Relaxed structures from a DFT study of an O vacancy holding one H in amorphous In-Ga oxide (In:Ga = 1:2)

They can include metastable forms and reference structures, such as a clean host or a free molecule. Learned potentials proposed many of the starting structures, and made any amorphous part.

A periodic cell (Ga48HIn24O107, charge +1), relaxed in r2SCAN:
180
Lattice="12.9683 0 0 0 12.9683 0 0 0 12.9683" pbc="T T T"
O 6.613 12.626 0.004
O 6.934 4.675 0.108
In 8.68 5.887 0.155
In 10.438 3.076 0.514
O 10.302 7.188 0.525
O 3.59 11.164 0.731
Ga 4.438 2.413 0.777
In 3.597 5.824 0.752
Ga 1.309 11.716 0.753
O 9.285 12.018 0.794
Ga 8.062 0.439 0.924
O 12.183 5.027 0.853
O 1.035 9.909 0.918
O 5.329 8.881 0.95
Ga 5.037 12.321 0.968
Ga 7.234 8.858 1.148
O 12.415 12.244 1.087
Ga 12.63 1.134 1.205
Ga 0.85 4.208 1.173
O 1.611 0.332 1.577
Ga 7.165 3.683 1.574
Ga 11.73 6.67 1.599
Ga 10.914 11.253 1.586
O 6.083 2.174 1.664
O 9.041 4.173 1.691
O 7.71 7.087 1.673
O 10.883 1.569 1.833
O 0.46 2.67 2.101
O 2.918 7.629 2.064
O 3.281 2.524 2.225
O 1.989 5.189 2.22
O 6.244 11.194 2.226
O 4.807 5.262 2.327
Ga 4.365 8.598 2.515
Ga 0.174 9.369 2.466
O 8.392 9.363 2.545
O 4.505 0.023 2.684
O 0.126 7.507 2.678
O 11.376 9.675 2.669
O 7.984 0.532 2.823
Ga 2.833 0.844 2.8
O 10.483 6.345 3.04
Ga 8.886 7.645 3.131
In 8.161 11.339 3.237
O 6.996 4.213 3.348
O 10.293 11.847 3.318
Ga 1.78 6.83 3.354
Ga 6.13 5.928 3.522
O 0.966 10.705 3.526
In 3.519 4.115 3.579
O 5.55 7.741 3.604
In 10.166 0.994 3.679
In 6.09 1.378 3.703
Ga 5.148 11.412 3.699
In 9.059 4.601 3.767
Ga 0.211 2.552 3.94
O 3.885 10.001 3.89
O 12.399 0.912 4.128
O 7.951 6.444 4.306
H 6.344 10.157 4.425
O 9.838 2.893 4.513
O 2.425 0.404 4.558
O 12.328 4.01 4.603
O 2.416 5.569 4.682
Ga 2.154 9.931 4.706
In 10.781 10.097 4.695
O 4.382 2.471 4.772
Ga 11.207 6.685 4.751
O 1.98 8.144 4.875
O 9.927 8.081 4.855
In 0.583 12.392 4.917
O 5.803 12.579 4.945
O 1.756 3.022 4.987
O 5.077 5.348 4.999
O 12.907 6.418 5.233
O 8.787 10.684 5.159
O 7.059 2.266 5.312
In 5.514 8.814 5.388
Ga 0.837 4.736 5.577
O 9.556 0.443 5.66
Ga 2.949 1.724 5.845
O 10.119 5.542 5.794
O 12.366 9.049 5.823
In 5.676 3.646 6.014
Ga 8.719 6.878 6.117
In 10.928 3.521 6.234
Ga 3.606 6.068 6.161
O 1.542 10.928 6.165
O 11.88 11.7 6.221
Ga 8.289 1.544 6.421
Ga 0.726 7.674 6.377
O 7.449 8.28 6.377
Ga 7.816 10.097 6.544
O 4.637 7.532 6.752
Ga 10.908 0.206 6.859
O 6.016 10.322 6.945
O 11.897 1.747 6.959
O 1.931 6.356 7.039
In 5.496 12.347 7.012
O 3.856 4.414 7.07
Ga 12.84 10.289 7.121
O 1.682 1.161 7.248
O 0.098 4.088 7.231
O 7.572 5.797 7.178
O 4.257 1.101 7.327
O 9.176 2.877 7.312
O 7.357 0.387 7.578
O 3.653 11.517 7.844
O 9.646 7.701 7.914
O 1.188 8.995 7.94
Ga 0.402 2.322 8.043
O 6.152 3.348 8.009
In 6.38 7.339 8.015
O 8.771 10.572 8.043
O 12.542 6.886 8.064
Ga 2.67 0.047 8.391
In 8.065 4.224 8.415
Ga 2.517 10.204 8.403
O 10.054 12.956 8.485
O 11.771 9.73 8.62
Ga 4.554 4.623 8.735
In 1.119 5.336 8.697
Ga 10.831 6.538 8.697
Ga 9.975 9.355 8.714
Ga 8.273 12.247 8.765
O 10.093 4.896 8.921
O 1.296 11.609 9.03
In 5.275 1.727 9.156
O 6.176 11.817 9.232
O 3.805 9.161 9.29
O 1.433 3.286 9.416
O 5.612 6.008 9.358
Ga -0.001 8.299 9.413
O 6.667 8.796 9.544
Ga 5.383 10.161 9.526
O 12.591 1.431 9.612
O 3.037 5.424 9.634
O 3.506 0.602 9.955
Ga 10.935 0.68 9.953
O 4.696 3.449 10.173
O 1.175 7.064 10.305
O 7.678 3.885 10.432
O 11.479 7.185 10.384
In 3.365 7.347 10.423
O 9.858 2.14 10.457
Ga 10.442 3.953 10.454
O 9.519 9.239 10.527
O 6.625 1.187 10.62
O 12.295 4.195 10.593
Ga 0.212 11.478 10.593
O 8.357 12.174 10.633
O 11.445 12.108 10.833
O 0.23 9.607 10.898
Ga 0.22 2.53 11.006
Ga 7.782 8.493 11.004
In 2.877 3.798 11.121
Ga 6.496 12.311 11.124
Ga 8.046 2.247 11.174
In 6.12 5.229 11.293
O 7.775 6.733 11.377
O 5.277 10.718 11.35
Ga 2.766 0.53 11.658
In 12.842 5.855 11.731
O 1.837 2.103 11.834
In 9.554 11.108 11.876
O 1.49 12.121 11.867
O 4.494 6.476 11.954
In 10.985 8.414 12.004
O 2.921 8.762 11.994
O 9.988 4.55 12.088
Ga 1.142 8.873 12.368
O 1.603 4.876 12.508
O 7.835 9.537 12.513
O 12.203 2.13 12.58
Ga 4.275 9.834 12.652
O 4.166 3.912 12.806
O 4.137 0.781 12.89
O 8.507 1.958 12.941
O 12.865 7.602 12.877
O 11.003 10.178 12.962

A periodic cell (Ga48HIn24O107, charge +1), relaxed in HSE06:
180
Lattice="12.9683 0 0 0 12.9683 0 0 0 12.9683" pbc="T T T"
O 6.917 4.696 0.123
In 8.686 5.878 0.172
In 10.383 3.031 0.496
O 10.318 7.171 0.51
O 3.617 11.165 0.726
Ga 1.248 11.734 0.744
O 9.303 12.031 0.739
Ga 4.419 2.419 0.8
O 12.202 5.052 0.831
In 3.617 5.807 0.77
Ga 8.052 0.411 0.913
O 1.027 9.926 0.9
O 5.353 8.883 0.983
Ga 5.029 12.334 0.962
Ga 7.26 8.848 1.145
O 12.381 12.257 1.086
Ga 12.601 1.146 1.19
Ga 0.846 4.228 1.177
O 1.578 0.327 1.591
Ga 7.137 3.697 1.584
Ga 11.726 6.658 1.6
Ga 10.887 11.25 1.573
O 6.061 2.189 1.694
O 9.021 4.155 1.686
O 7.748 7.091 1.674
O 10.871 1.581 1.844
O 0.437 2.678 2.079
O 2.945 7.601 2.072
O 3.264 2.52 2.245
O 1.981 5.184 2.246
O 6.249 11.227 2.245
O 4.786 5.237 2.364
Ga 0.17 9.361 2.44
Ga 4.384 8.572 2.534
O 8.382 9.36 2.566
O 4.486 0.026 2.683
O 0.129 7.505 2.655
O 11.382 9.694 2.666
O 7.973 0.514 2.811
Ga 2.813 0.838 2.795
O 10.484 6.333 3.042
Ga 8.875 7.639 3.151
In 8.136 11.325 3.27
O 10.254 11.838 3.298
O 7.001 4.225 3.352
Ga 1.782 6.826 3.353
O 0.972 10.69 3.492
In 3.489 4.102 3.6
Ga 6.105 5.892 3.573
O 5.542 7.702 3.635
In 10.136 0.983 3.666
In 6.079 1.349 3.704
In 9.052 4.606 3.744
Ga 5.12 11.415 3.685
Ga 0.173 2.537 3.907
O 3.892 9.989 3.879
O 12.367 0.903 4.129
O 7.958 6.433 4.325
H 6.363 10.129 4.409
O 2.38 0.395 4.544
O 9.801 2.891 4.486
O 12.291 3.986 4.595
O 2.399 5.558 4.718
Ga 2.157 9.93 4.683
In 10.773 10.077 4.679
O 4.337 2.448 4.795
Ga 11.209 6.665 4.751
O 1.962 8.147 4.84
O 9.938 8.066 4.845
In 0.551 12.356 4.846
O 1.722 3.005 4.932
O 5.775 12.559 4.943
O 5.062 5.293 5.033
O 12.911 6.406 5.235
O 8.805 10.679 5.169
O 7.015 2.237 5.319
In 5.566 8.805 5.393
Ga 0.81 4.702 5.527
O 9.57 0.472 5.656
Ga 2.896 1.708 5.825
O 10.129 5.531 5.795
O 12.362 9.051 5.808
In 5.614 3.582 6.052
Ga 8.735 6.866 6.131
O 1.519 10.936 6.111
In 10.883 3.497 6.197
Ga 3.616 6.069 6.186
O 11.885 11.714 6.208
Ga 8.27 1.533 6.416
Ga 0.738 7.681 6.36
O 7.481 8.278 6.395
Ga 7.839 10.093 6.558
O 4.696 7.518 6.739
Ga 10.931 0.23 6.843
O 6.043 10.324 6.926
O 11.896 1.791 6.97
In 5.497 12.328 7.019
O 3.841 4.427 7.114
O 2.003 6.484 7.084
Ga 12.844 10.294 7.093
O 0.181 4.116 7.21
O 7.607 5.811 7.219
O 1.713 1.217 7.278
O 9.144 2.885 7.292
O 4.282 1.08 7.356
O 7.375 0.339 7.555
O 3.632 11.514 7.803
O 9.689 7.694 7.91
O 1.188 9.041 7.93
Ga 0.416 2.373 8.05
O 6.147 3.34 8.023
In 6.397 7.329 8.023
O 8.799 10.565 8.049
O 12.57 6.887 8.065
Ga 2.694 0.055 8.386
In 8.06 4.22 8.423
Ga 2.524 10.216 8.43
O 10.075 0.006 8.47
O 11.783 9.738 8.603
In 1.188 5.379 8.657
Ga 10.862 6.528 8.701
Ga 9.998 9.341 8.714
Ga 4.569 4.624 8.766
Ga 8.307 12.243 8.752
O 10.093 4.901 8.943
O 1.326 11.638 9.04
In 5.255 1.723 9.178
O 6.158 11.792 9.238
O 3.807 9.168 9.314
O 1.404 3.358 9.442
O 5.655 5.987 9.365
Ga 0.015 8.316 9.397
O 12.591 1.48 9.605
O 6.679 8.774 9.551
Ga 5.398 10.137 9.56
O 3.066 5.449 9.661
Ga 10.949 0.708 9.934
O 3.502 0.594 9.969
O 4.665 3.429 10.178
O 1.194 7.085 10.295
O 7.656 3.88 10.428
O 11.502 7.209 10.375
O 9.853 2.147 10.451
Ga 10.437 3.963 10.474
In 3.365 7.36 10.457
O 9.536 9.235 10.526
O 6.645 1.165 10.586
Ga 0.228 11.497 10.577
O 8.362 12.144 10.613
O 12.271 4.215 10.66
O 11.461 12.13 10.806
O 0.27 9.633 10.87
Ga 0.202 2.559 11.017
Ga 7.804 8.496 11.008
In 2.871 3.817 11.132
Ga 6.51 12.294 11.11
Ga 8.039 2.245 11.162
In 6.152 5.274 11.304
O 7.795 6.742 11.402
O 5.313 10.686 11.372
Ga 2.753 0.551 11.665
In 12.89 5.885 11.72
O 1.822 2.124 11.821
In 9.604 11.124 11.839
O 1.473 12.149 11.874
O 4.5 6.474 11.972
In 10.986 8.402 12.006
O 2.937 8.766 12.016
O 9.928 4.508 12.104
Ga 1.151 8.899 12.348
O 1.619 4.897 12.524
O 7.857 9.524 12.517
O 12.165 2.111 12.568
Ga 4.3 9.826 12.677
O 4.143 3.909 12.825
O 12.876 7.629 12.847
O 4.113 0.798 12.907
O 8.485 1.933 12.927
O 11.006 10.171 12.946
O 6.595 12.634 12.958
